Relaxed structures from a DFT study of SiH3(NiPr2) adsorbed on bare NiSi(010), in the setting Pnma, whose b is the shortest axis

They can include metastable forms and reference structures, such as a clean host or a free molecule. Learned potentials proposed many of the starting structures, and made any amorphous part.

A slab (C6H17NNi40Si41), relaxed in r2SCAN+rVV10 with the first 32 atoms held:
105
Lattice="10.1792 0 0 0 11.0949 0 0 0 28" pbc="T T F"
Si 4.181 0.468 5
Si 9.271 0.468 5
Si 1.636 2.305 5
Si 6.726 2.305 5
Ni 5.048 3.819 5
Ni 10.138 3.819 5
Ni 2.503 4.502 5
Ni 7.593 4.502 5
Si 4.181 6.016 5
Si 9.271 6.016 5
Si 1.636 7.853 5
Si 6.726 7.853 5
Ni 5.048 9.367 5
Ni 10.138 9.367 5
Ni 2.503 10.049 5
Ni 7.593 10.049 5
Ni 2.586 1.046 6.674
Ni 7.676 1.046 6.674
Ni 0.041 1.728 6.674
Ni 5.131 1.728 6.674
Si 3.453 3.242 6.674
Si 8.543 3.242 6.674
Si 0.908 5.079 6.674
Si 5.998 5.079 6.674
Ni 2.586 6.593 6.674
Ni 7.676 6.593 6.674
Ni 0.041 7.276 6.674
Ni 5.131 7.276 6.674
Si 3.453 8.79 6.674
Si 8.543 8.79 6.674
Si 0.908 10.627 6.674
Si 5.998 10.627 6.674
Si 4.184 5.839 8.183
Si 9.293 5.89 8.228
Si 1.597 8.01 8.206
Si 6.732 8.02 8.199
Ni 2.466 4.4 8.341
Ni 7.576 4.412 8.343
Si 4.158 0.55 8.406
Si 9.255 0.583 8.442
Si 1.607 2.205 8.419
Si 6.731 2.202 8.427
Ni 5.034 3.714 8.374
Ni 10.117 3.741 8.372
Ni 5.017 9.457 8.359
Ni 10.091 9.476 8.392
Ni 2.469 10.132 8.383
Ni 7.582 10.147 8.364
Ni 2.584 6.598 9.601
Ni 7.677 6.609 9.623
Ni 5.124 7.245 9.627
Ni 0.039 7.28 9.759
Si 0.89 5.139 9.927
Si 5.982 5.144 9.902
Si 3.425 8.695 9.906
Si 8.509 8.728 9.95
Ni 2.532 1.083 10.219
Ni 5.09 1.669 10.204
Si 3.476 3.314 10.151
Si 8.556 3.336 10.166
Si 6.086 10.522 10.173
Si 0.871 10.553 10.226
Ni 7.638 1.103 10.29
Ni 10.166 1.696 10.29
Ni 7.533 4.95 11.54
Ni 2.47 4.957 11.538
Si 6.742 7.374 11.545
Ni 5.021 8.943 11.496
Si 4.14 0.019 11.556
Si 1.619 2.767 11.632
Si 6.639 2.759 11.611
Ni 10.068 4.141 11.611
Ni 4.959 4.181 11.593
Si 9.367 6.317 11.633
Si 4.279 6.399 11.599
Si 1.767 7.432 11.556
Ni 2.419 9.684 11.579
Si 9.222 0.134 11.767
Ni 10.037 8.822 11.802
Ni 7.553 9.612 11.776
H 1.643 0.818 13.217
H 7.113 9.892 13.255
H 0.086 8.836 13.388
H 7.396 0.92 13.619
H 9.228 2.721 13.586
Si 8.738 9.428 13.607
H 1.826 10.205 13.692
N 9.267 0.07 13.936
C 1.628 0.127 14.059
C 8.161 1.004 14.399
H 7.734 3.102 14.436
C 8.613 2.457 14.453
H 2.454 0.394 14.722
C 0.322 0.208 14.817
H 8.411 8.688 14.848
H 0.262 1.213 15.233
H 9.174 2.692 15.36
H 0.58 9.297 15.623
C 7.512 0.596 15.716
H 7.191 10.648 15.716
H 6.626 1.217 15.864
C 0.346 10.304 15.975
H 9.593 10.265 16.534
H 8.176 0.765 16.565
H 1.142 10.599 16.662

A slab (C6H17NNi40Si41), relaxed in r2SCAN+rVV10 with the first 32 atoms held:
105
Lattice="10.1792 0 0 0 11.0949 0 0 0 28" pbc="T T F"
Si 4.181 0.468 5
Si 9.271 0.468 5
Si 1.636 2.305 5
Si 6.726 2.305 5
Ni 5.048 3.819 5
Ni 10.138 3.819 5
Ni 2.503 4.502 5
Ni 7.593 4.502 5
Si 4.181 6.016 5
Si 9.271 6.016 5
Si 1.636 7.853 5
Si 6.726 7.853 5
Ni 5.048 9.367 5
Ni 10.138 9.367 5
Ni 2.503 10.049 5
Ni 7.593 10.049 5
Ni 2.586 1.046 6.674
Ni 7.676 1.046 6.674
Ni 0.041 1.728 6.674
Ni 5.131 1.728 6.674
Si 3.453 3.242 6.674
Si 8.543 3.242 6.674
Si 0.908 5.079 6.674
Si 5.998 5.079 6.674
Ni 2.586 6.593 6.674
Ni 7.676 6.593 6.674
Ni 0.041 7.276 6.674
Ni 5.131 7.276 6.674
Si 3.453 8.79 6.674
Si 8.543 8.79 6.674
Si 0.908 10.627 6.674
Si 5.998 10.627 6.674
Si 9.229 5.846 8.2
Si 4.19 5.851 8.201
Si 1.645 8.037 8.18
Si 6.742 7.975 8.221
Ni 5.024 9.449 8.321
Si 4.179 0.57 8.415
Si 9.24 0.577 8.416
Si 1.624 2.223 8.418
Si 6.699 2.194 8.433
Ni 5.026 3.722 8.375
Ni 10.106 3.731 8.394
Ni 2.479 4.411 8.363
Ni 7.538 4.388 8.393
Ni 10.107 9.484 8.37
Ni 7.572 10.128 8.38
Ni 2.491 10.158 8.364
Ni 2.586 6.634 9.625
Ni 0.044 7.269 9.578
Ni 5.131 7.265 9.626
Ni 7.671 6.577 9.749
Si 0.899 5.173 9.897
Si 3.442 8.739 9.909
Si 8.511 8.7 9.911
Si 5.953 5.142 9.959
Si 5.98 10.52 10.144
Ni 2.556 1.133 10.239
Ni 10.162 1.71 10.223
Si 8.464 3.306 10.246
Si 3.561 3.374 10.222
Si 1.009 10.558 10.167
Ni 7.587 1.082 10.28
Ni 5.065 1.642 10.276
Ni 2.477 4.954 11.518
Si 9.421 6.434 11.534
Ni 10.112 8.924 11.491
Si 9.231 11.079 11.475
Si 1.582 2.768 11.604
Ni 10.047 4.18 11.551
Si 4.186 6.543 11.559
Si 1.719 7.451 11.602
Si 6.827 7.532 11.638
Ni 4.999 8.908 11.563
Ni 2.436 9.654 11.64
Ni 7.503 9.721 11.579
Si 4.121 11.088 11.652
Si 6.566 2.596 11.772
Ni 5.027 4.341 11.831
Ni 7.523 5.051 11.788
H 8.826 2.687 13.249
H 7.889 4.997 13.31
H 4.141 2.017 13.357
H 4.708 4.219 13.367
Si 6.347 4.426 13.624
N 6.824 2.639 13.828
H 8.134 0.263 13.869
C 8.306 2.424 14.178
H 9.727 0.844 14.321
H 6.139 0.745 14.409
C 4.402 1.976 14.413
C 8.658 0.98 14.502
C 5.891 1.775 14.677
H 3.879 1.124 14.853
H 4.024 2.884 14.889
H 8.704 4.405 15.044
H 6.196 5.059 14.96
H 9.945 3.193 15.285
C 8.863 3.348 15.259
H 8.47 0.719 15.543
C 6.103 1.985 16.176
H 8.469 3.133 16.25
H 5.964 3.035 16.441
H 7.072 1.659 16.537
H 5.343 1.409 16.706

A slab (C6H17NNi40Si41), relaxed in r2SCAN+rVV10 with the first 32 atoms held:
105
Lattice="10.1792 0 0 0 11.0949 0 0 0 28" pbc="T T F"
Si 4.181 0.468 5
Si 9.271 0.468 5
Si 1.636 2.305 5
Si 6.726 2.305 5
Ni 5.048 3.819 5
Ni 10.138 3.819 5
Ni 2.503 4.502 5
Ni 7.593 4.502 5
Si 4.181 6.016 5
Si 9.271 6.016 5
Si 1.636 7.853 5
Si 6.726 7.853 5
Ni 5.048 9.367 5
Ni 10.138 9.367 5
Ni 2.503 10.049 5
Ni 7.593 10.049 5
Ni 2.586 1.046 6.674
Ni 7.676 1.046 6.674
Ni 0.041 1.728 6.674
Ni 5.131 1.728 6.674
Si 3.453 3.242 6.674
Si 8.543 3.242 6.674
Si 0.908 5.079 6.674
Si 5.998 5.079 6.674
Ni 2.586 6.593 6.674
Ni 7.676 6.593 6.674
Ni 0.041 7.276 6.674
Ni 5.131 7.276 6.674
Si 3.453 8.79 6.674
Si 8.543 8.79 6.674
Si 0.908 10.627 6.674
Si 5.998 10.627 6.674
Si 4.187 5.85 8.2
Si 9.233 5.853 8.202
Si 1.647 8.03 8.183
Si 6.74 7.98 8.224
Ni 5.025 9.459 8.341
Si 4.184 0.582 8.434
Si 9.243 0.569 8.415
Si 1.619 2.224 8.409
Si 6.701 2.194 8.433
Ni 5.029 3.722 8.374
Ni 10.107 3.734 8.39
Ni 2.476 4.413 8.356
Ni 7.543 4.392 8.388
Ni 10.107 9.473 8.355
Ni 7.571 10.13 8.378
Ni 2.493 10.158 8.365
Ni 2.586 6.627 9.636
Ni 0.046 7.267 9.588
Ni 5.126 7.259 9.629
Ni 7.671 6.583 9.743
Si 0.898 5.17 9.904
Si 3.432 8.732 9.907
Si 8.519 8.709 9.913
Si 5.96 5.138 9.954
Ni 2.545 1.122 10.22
Ni 10.167 1.699 10.217
Si 8.496 3.315 10.224
Si 3.526 3.354 10.197
Si 5.984 10.54 10.162
Si 0.979 10.552 10.154
Ni 7.611 1.075 10.268
Ni 5.083 1.672 10.309
Ni 2.476 4.932 11.522
Si 9.419 6.429 11.541
Ni 4.98 8.927 11.543
Ni 10.11 8.914 11.508
Si 9.239 11.083 11.524
Si 4.082 0.029 11.644
Si 1.581 2.749 11.616
Ni 10.051 4.174 11.562
Si 4.209 6.476 11.554
Si 1.736 7.458 11.613
Si 6.801 7.546 11.607
Ni 2.422 9.67 11.623
Ni 7.51 9.721 11.584
Si 6.692 2.595 11.783
Ni 5.043 4.229 11.793
Ni 7.505 5.08 11.781
H 4.686 3.952 13.29
H 7.731 5.193 13.341
H 5.866 0.104 13.447
H 8.998 3.36 13.433
Si 6.292 4.407 13.6
H 9.229 0.881 13.718
N 7.042 2.709 13.843
H 4.261 1.917 14.082
H 7.472 11.061 14.156
C 8.509 2.865 14.285
C 6.454 0.287 14.35
C 9.268 1.581 14.556
H 0.139 1.846 14.691
C 6.32 1.74 14.778
H 5.995 5.031 14.914
C 4.844 2.05 14.996
H 6.038 10.74 15.13
H 8.281 4.787 15.329
H 4.671 3.055 15.382
H 8.93 1.068 15.459
C 8.647 3.776 15.503
H 4.465 1.342 15.735
H 6.824 1.875 15.74
H 9.707 3.854 15.748
H 8.134 3.369 16.377

A slab (C6H17NNi40Si41), relaxed in r2SCAN+rVV10 with the first 32 atoms held:
105
Lattice="10.1792 0 0 0 11.0949 0 0 0 28" pbc="T T F"
Si 4.181 0.468 5
Si 9.271 0.468 5
Si 1.636 2.305 5
Si 6.726 2.305 5
Ni 5.048 3.819 5
Ni 10.138 3.819 5
Ni 2.503 4.502 5
Ni 7.593 4.502 5
Si 4.181 6.016 5
Si 9.271 6.016 5
Si 1.636 7.853 5
Si 6.726 7.853 5
Ni 5.048 9.367 5
Ni 10.138 9.367 5
Ni 2.503 10.049 5
Ni 7.593 10.049 5
Ni 2.586 1.046 6.674
Ni 7.676 1.046 6.674
Ni 0.041 1.728 6.674
Ni 5.131 1.728 6.674
Si 3.453 3.242 6.674
Si 8.543 3.242 6.674
Si 0.908 5.079 6.674
Si 5.998 5.079 6.674
Ni 2.586 6.593 6.674
Ni 7.676 6.593 6.674
Ni 0.041 7.276 6.674
Ni 5.131 7.276 6.674
Si 3.453 8.79 6.674
Si 8.543 8.79 6.674
Si 0.908 10.627 6.674
Si 5.998 10.627 6.674
Si 9.278 5.836 8.179
Si 4.197 5.889 8.223
Si 1.643 8.024 8.197
Si 6.687 8.018 8.2
Si 9.251 0.55 8.41
Si 4.162 0.58 8.44
Si 1.635 2.196 8.419
Si 6.698 2.196 8.42
Ni 5.029 3.737 8.37
Ni 10.125 3.71 8.38
Ni 2.482 4.408 8.351
Ni 7.56 4.392 8.352
Ni 4.997 9.477 8.386
Ni 10.108 9.459 8.356
Ni 7.558 10.136 8.389
Ni 2.484 10.15 8.378
Ni 2.585 6.616 9.628
Ni 7.678 6.6 9.581
Ni 0.037 7.25 9.622
Ni 5.125 7.286 9.743
Si 0.883 5.16 9.902
Si 5.973 5.155 9.911
Si 8.527 8.703 9.903
Si 3.41 8.736 9.959
Ni 7.618 1.076 10.236
Ni 10.168 1.641 10.229
Si 3.482 3.332 10.161
Si 8.592 3.309 10.154
Si 0.984 10.502 10.207
Si 5.957 10.548 10.226
Ni 2.533 1.097 10.268
Ni 5.067 1.683 10.298
Si 1.532 2.793 11.531
Ni 2.449 4.948 11.528
Ni 7.561 4.954 11.511
Si 6.873 7.429 11.534
Ni 10.103 8.921 11.527
Si 9.214 0.014 11.631
Si 6.697 2.776 11.566
Ni 4.979 4.152 11.602
Ni 10.041 4.217 11.611
Si 4.275 6.324 11.618
Si 9.354 6.429 11.602
Si 1.657 7.379 11.559
Ni 7.506 9.684 11.571
Si 4.112 0.145 11.775
Ni 4.974 8.807 11.767
Ni 2.487 9.614 11.82
H 5.296 8.705 13.3
H 2.188 9.905 13.346
H 6.417 10.642 13.464
H 3.341 2.424 13.616
Si 3.784 9.367 13.607
H 1.964 1.297 13.728
H 5.955 2.113 13.974
N 4.44 11.039 13.992
H 7.522 1.375 14.304
C 2.759 1.794 14.293
C 5.913 11.057 14.348
C 6.464 1.362 14.581
H 3.515 8.563 14.822
C 3.64 0.776 14.985
H 2.285 2.446 15.03
H 5.94 9.128 15.383
C 6.238 10.166 15.54
H 1.989 10.537 15.5
H 4.384 1.328 15.558
H 6.398 1.668 15.628
H 7.318 10.179 15.701
C 2.826 11.048 15.98
H 5.76 10.536 16.45
H 3.43 10.308 16.505
H 2.409 0.637 16.723

A slab (C6H17NNi40Si41), relaxed in rev-vdW-DF2 with the first 32 atoms held:
105
Lattice="10.2708 0 0 0 11.1947 0 0 0 28.252" pbc="T T F"
Si 4.219 0.472 5.045
Si 9.354 0.472 5.045
Si 1.651 2.326 5.045
Si 6.787 2.326 5.045
Ni 5.093 3.853 5.045
Ni 10.229 3.853 5.045
Ni 2.526 4.543 5.045
Ni 7.661 4.543 5.045
Si 4.219 6.07 5.045
Si 9.354 6.07 5.045
Si 1.651 7.924 5.045
Si 6.787 7.924 5.045
Ni 5.093 9.451 5.045
Ni 10.229 9.451 5.045
Ni 2.526 10.139 5.045
Ni 7.661 10.139 5.045
Ni 2.609 1.055 6.734
Ni 7.745 1.055 6.734
Ni 0.041 1.744 6.734
Ni 5.177 1.744 6.734
Si 3.484 3.271 6.734
Si 8.62 3.271 6.734
Si 0.916 5.125 6.734
Si 6.052 5.125 6.734
Ni 2.609 6.652 6.734
Ni 7.745 6.652 6.734
Ni 0.041 7.341 6.734
Ni 5.177 7.341 6.734
Si 3.484 8.869 6.734
Si 8.62 8.869 6.734
Si 0.916 10.723 6.734
Si 6.052 10.723 6.734
Si 4.213 5.908 8.266
Si 9.365 5.959 8.31
Si 1.601 8.068 8.289
Si 6.78 8.075 8.284
Ni 5.074 3.757 8.439
Ni 10.206 3.785 8.44
Ni 2.49 4.442 8.416
Ni 7.642 4.454 8.411
Ni 5.064 9.539 8.428
Ni 7.645 10.227 8.433
Si 4.181 0.554 8.478
Si 9.32 0.584 8.507
Si 1.608 2.226 8.489
Si 6.772 2.226 8.491
Ni 10.181 9.558 8.459
Ni 2.49 10.215 8.451
Ni 2.609 6.665 9.709
Ni 7.741 6.67 9.734
Ni 5.168 7.301 9.749
Ni 0.039 7.343 9.869
Si 0.907 5.185 10.007
Si 6.046 5.175 9.985
Si 3.473 8.786 9.99
Si 8.594 8.812 10.039
Si 3.511 3.339 10.232
Si 8.629 3.368 10.245
Ni 2.552 1.089 10.297
Ni 5.133 1.686 10.283
Ni 10.255 1.72 10.346
Si 0.895 10.641 10.3
Si 6.13 10.622 10.253
Ni 7.697 1.111 10.352
Ni 2.494 4.97 11.636
Ni 7.599 4.967 11.649
Ni 5.07 9.062 11.606
Si 4.173 0.059 11.691
Si 6.705 2.747 11.734
Si 1.625 2.763 11.727
Ni 5.015 4.187 11.686
Ni 10.164 4.166 11.697
Si 4.33 6.407 11.727
Si 1.791 7.535 11.676
Si 6.808 7.478 11.667
Ni 2.454 9.791 11.671
Si 9.301 0.155 11.814
Si 9.446 6.355 11.755
Ni 10.134 8.928 11.9
Ni 7.63 9.728 11.869
H 7.188 10.015 13.362
H 1.566 0.99 13.505
H 0.088 8.949 13.5
Si 8.815 9.527 13.736
H 7.463 0.889 13.793
H 9.286 2.696 13.753
H 1.794 10.432 13.782
N 9.33 0.04 14.165
C 1.584 0.205 14.277
C 8.222 0.977 14.592
C 8.676 2.435 14.635
H 7.791 3.088 14.627
H 8.457 8.7 14.926
H 2.425 0.415 14.955
C 0.28 0.166 15.056
H 9.253 2.679 15.54
H 0.181 1.139 15.557
H 0.597 9.296 15.725
C 7.549 0.572 15.905
H 7.194 10.726 15.884
H 6.676 1.221 16.069
C 0.353 10.283 16.147
H 9.694 10.195 16.721
H 8.223 0.699 16.765
H 1.161 10.547 16.845

A slab (C6H17NNi40Si41), relaxed in vdW-DF2 with the first 32 atoms held:
105
Lattice="10.5823 0 0 0 11.5342 0 0 0 29.1088" pbc="T T F"
Si 4.347 0.486 5.198
Si 9.638 0.486 5.198
Si 1.701 2.396 5.198
Si 6.992 2.396 5.198
Ni 5.248 3.97 5.198
Ni 10.54 3.97 5.198
Ni 2.602 4.68 5.198
Ni 7.894 4.68 5.198
Si 4.347 6.254 5.198
Si 9.638 6.254 5.198
Si 1.701 8.164 5.198
Si 6.992 8.164 5.198
Ni 5.248 9.738 5.198
Ni 10.54 9.738 5.198
Ni 2.602 10.447 5.198
Ni 7.894 10.447 5.198
Ni 2.688 1.087 6.938
Ni 7.98 1.087 6.938
Ni 0.043 1.796 6.938
Ni 5.334 1.796 6.938
Si 3.59 3.37 6.938
Si 8.881 3.37 6.938
Si 0.944 5.28 6.938
Si 6.236 5.28 6.938
Ni 2.688 6.854 6.938
Ni 7.98 6.854 6.938
Ni 0.043 7.564 6.938
Ni 5.334 7.564 6.938
Si 3.59 9.138 6.938
Si 8.881 9.138 6.938
Si 0.944 11.048 6.938
Si 6.236 11.048 6.938
Si 4.319 0.469 8.649
Si 9.587 0.468 8.642
Si 1.671 2.419 8.643
Si 4.31 6.222 8.633
Si 9.604 6.23 8.644
Si 1.657 8.192 8.641
Si 6.959 8.197 8.641
Si 6.957 2.408 8.655
Ni 5.251 3.994 8.663
Ni 10.543 4.001 8.664
Ni 2.605 4.647 8.668
Ni 7.896 4.646 8.658
Ni 5.256 9.775 8.679
Ni 10.531 9.775 8.677
Ni 2.606 10.426 8.652
Ni 7.893 10.42 8.659
Ni 0.012 1.753 10.347
Ni 7.944 6.904 10.346
Ni 5.294 7.507 10.347
Ni 2.662 1.138 10.38
Ni 7.952 1.143 10.414
Ni 5.309 1.733 10.4
Si 3.621 3.324 10.406
Si 8.901 3.343 10.403
Si 0.958 5.333 10.391
Si 6.262 5.319 10.388
Ni 2.652 6.905 10.361
Ni 10.578 7.52 10.377
Si 3.595 9.087 10.376
Si 8.866 9.11 10.436
Si 0.988 11.085 10.388
Si 6.306 11.066 10.436
Ni 5.226 4.013 11.932
Ni 10.522 4.005 11.923
Ni 2.58 4.666 11.915
Ni 7.875 4.679 11.935
Ni 5.215 9.725 11.897
Ni 10.535 9.747 11.91
Ni 2.579 10.4 11.933
Si 9.659 0.347 12
Si 4.32 0.34 12.05
Si 1.688 2.521 12.064
Si 6.975 2.542 12.08
Si 4.329 6.152 12.057
Si 9.629 6.153 12.083
Si 6.951 8.21 12.062
Si 1.692 8.254 12.077
Ni 7.871 10.383 12.084
H 7.604 10.88 13.83
H 9.572 2.044 14.609
H 5.854 0.171 15.228
H 0.078 11.021 15.206
Si 7.14 10.978 15.288
C 9.448 2.432 15.623
H 9.327 3.516 15.554
H 9.752 9.545 15.558
H 7.338 2.082 15.709
H 6.979 9.576 15.728
C 10.296 10.38 16.012
H 10.369 2.233 16.178
N 8.244 0.299 16.301
C 8.214 1.798 16.305
H 0.578 9.962 16.535
C 9.399 11.17 16.992
H 10.009 0.437 17.415
C 7.997 2.358 17.729
H 7.902 3.447 17.695
H 8.329 9.442 17.811
H 7.087 1.944 18.168
C 8.925 10.286 18.167
H 8.836 2.119 18.386
H 9.785 9.884 18.71
H 8.315 10.865 18.863
